Relaxed surfaces of ScSbTe3 (Pnma)

Miller indices refer to the conventional cell with roughly a = 10.7 Å, b = 4.2 Å, c = 14.8 Å. A slab's termination, or an adsorbate's site, needn't be the most stable one. Unless it was free, the lattice is the bulk crystal's, which may come from another functional.

A (001) slab (4 Sb, 4 Sc and 12 Te atoms), relaxed in r2SCAN+rVV10:
20
Lattice="4.1865 0 0 0 10.5398 0 0 0 28.4372" pbc="T T F"
Te 1.047 8.482 7.397
Sb 3.14 10.069 8.619
Te 3.14 5.221 8.654
Sc 1.047 6.807 9.842
Te 1.047 1.724 10.195
Sc 3.14 3.703 11.031
Te 3.14 8.661 11.043
Te 1.047 5.249 12.27
Sb 1.047 0.499 12.81
Te 3.14 2.282 13.657
Te 3.14 7.552 14.781
Sb 1.047 5.769 15.627
Te 1.047 10.519 16.167
Te 3.14 3.391 17.395
Sc 3.14 8.973 17.406
Te 1.047 6.994 18.242
Sc 1.047 1.538 18.595
Sb 3.14 4.799 19.819
Te 3.14 10.491 19.783
Te 1.047 3.212 21.041

A (103) slab (12 Sb, 12 Sc and 36 Te atoms), relaxed in r2SCAN+rVV10 with the first 38 atoms held:
60
Lattice="4.1865 0 0 0 34.8729 0 0 0 31.9618" pbc="T T F"
Sc 1.047 19.108 11.735
Te 3.14 8.103 11.895
Sb 1.047 6.125 12.037
Te 3.14 3.38 12.601
Sc 1.047 1.229 12.686
Te 3.14 13.376 13.056
Te 1.047 16.63 13.127
Te 3.14 34.175 13.178
Te 3.14 20.429 13.434
Te 1.047 24 14.083
Te 1.047 10.255 14.339
Te 3.14 27.799 14.389
Te 1.047 31.054 14.46
Sc 3.14 8.327 14.831
Te 1.047 6.177 14.915
Sb 3.14 3.431 15.48
Te 1.047 1.453 15.621
Sc 3.14 25.321 15.782
Sb 1.047 21.766 15.897
Sb 3.14 32.22 16.064
Sc 1.047 28.665 16.18
Te 3.14 17.66 16.341
Sb 1.047 15.682 16.482
Te 3.14 12.936 17.047
Sc 1.047 10.786 17.131
Te 3.14 22.932 17.502
Te 3.14 8.858 17.623
Te 1.047 26.187 17.573
Te 3.14 29.986 17.879
Te 1.047 33.557 18.528
Te 3.14 2.482 18.834
Te 1.047 19.811 18.784
Te 1.047 5.737 18.906
Sc 3.14 17.884 19.276
Te 1.047 15.733 19.36
Sb 3.14 12.988 19.925
Te 1.047 11.01 20.066
Sc 3.14 0.005 20.227
Te 3.14 33.374 7.358
Sb 1.047 31.488 7.879
Te 1.047 14.484 9.621
Te 1.047 0.881 9.869
Te 3.14 18.265 9.924
Te 1.047 21.599 10.049
Sc 3.14 33.822 10.361
Te 1.047 31.661 10.628
Sc 3.14 15.815 11.279
Sb 1.047 12.339 11.413
Sb 3.14 22.657 11.738
Sb 1.047 31.329 20.224
Sb 3.14 6.774 20.549
Sc 1.047 3.298 20.683
Te 3.14 22.325 21.334
Sc 1.047 20.164 21.601
Te 3.14 32.387 21.913
Te 1.047 0.848 22.038
Te 3.14 18.232 22.093
Te 3.14 4.629 22.341
Sb 3.14 22.498 24.082
Te 1.047 20.611 24.604

A (102) slab (8 Sb, 8 Sc and 24 Te atoms), relaxed in r2SCAN+rVV10 with the first 21 atoms held:
40
Lattice="4.1865 0 0 0 25.7038 0 0 0 30.8121" pbc="T T F"
Te 1.047 14.554 12.556
Sc 1.047 1.012 13.274
Te 3.14 24.732 13.425
Sb 1.047 5.946 13.481
Te 3.14 18.243 13.515
Te 3.14 3.145 13.562
Te 3.14 7.919 13.684
Sb 1.047 12.04 13.957
Te 1.047 21.436 14.148
Sc 3.14 15.562 14.458
Sc 1.047 18.786 15.429
Te 3.14 12.911 15.739
Sb 3.14 22.308 15.93
Te 1.047 0.725 16.203
Te 1.047 5.499 16.325
Sb 3.14 2.697 16.406
Te 1.047 16.105 16.372
Te 1.047 9.615 16.463
Sc 3.14 7.632 16.614
Te 3.14 19.793 17.331
Te 1.047 23.198 18.587
Te 3.14 24.955 7.556
Sb 1.047 23.005 7.744
Te 1.047 1.163 10.439
Te 1.047 22.705 10.481
Sc 3.14 24.878 10.591
Sc 1.047 9.624 19.293
Te 3.14 7.639 19.445
Te 3.14 11.774 19.412
Te 3.14 1.009 19.529
Sb 1.047 20.677 19.815
Te 1.047 4.168 20.018
Sc 3.14 24.057 20.627
Sc 1.047 1.535 21.476
Te 3.14 21.301 21.718
Sb 3.14 4.988 21.787
Sb 3.14 11.404 22.154
Te 1.047 9.466 22.326
Te 1.047 24.631 22.515
Te 3.14 2.634 23.296
